Pb2SbCl (P3m1)

This crystal was built from Pb2AsI (P3m1; itself a randomly generated crystal) by replacing As by Sb, then replacing I by Cl.

We optimised the atoms and lattice with plane-wave PBE in VASP, keeping the symmetry. We then ran the hybrid HSE06 (PySCF) on the result. For comparison we relaxed it with the machine-learned potential PET-MAD-S 1.6 and r2SCAN (VASP).

Computing times, on virtual CPUs of a shared server
Method | k-points | One run
PBE (VASP) | 7×7×3 | not given
r2SCAN (VASP) | 7×7×3 | not given
HSE06 (PySCF) | 4×4×2 | 6.2 min on 1 CPU
PET-MAD-S 1.6 | n/a | under 1 s on 1 CPU
One run is the wall time to compute the 4-atom cell from scratch, at fixed geometry with those k-points, plus any analysis of its bands, orbitals and charges, which differs between methods.

A machine-learned potential finds that this structure, once disturbed, distorts and gains at least 39 meV per atom. Spin-orbit coupling is left out of the properties listed below, though the crystal holds Pb.

The crystal is trigonal (P3m1). Its primitive cell in fractional coordinates:
a, b, c = 4.576, 4.576, 8.325 Å; α, β, γ = 90°, 90°, 120°
Sb 0 0 0.4473
Cl 0.6667 0.3333 0.0399
Pb 0.3333 0.6667 0.2238
Pb 0.6667 0.3333 0.6376

Property | Method and value
Band gap (eV) | PBE gives 0.43, HSE06 gives 0.62, r2SCAN gives 0.61
Formation energy (eV/atom) | PBE gives −0.405, PET-MAD-S 1.6 gives −0.486, r2SCAN gives −0.493
Volume per atom (Å³) | PBE gives 37.74, PET-MAD-S 1.6 gives 36.97, r2SCAN gives 36.77
Bulk modulus (GPa) | PET-MAD-S 1.6 gives 26
Harmonic-mean electron mass (m_e) | r2SCAN gives 0.355
Harmonic-mean hole mass (m_e) | r2SCAN gives 0.99
Highest TO phonon at Γ (cm⁻¹) | PBE gives 126, PET-MAD-S 1.6 gives 140

In PBE the gap is indirect; the valence edge is mainly Sb p and Pb p; the conduction edge is mainly Pb p and Sb s.

At 0 K, PBE finds almost no stiffness against one strain, though PBE in the program GPAW finds no imaginary vibration at the zone centre.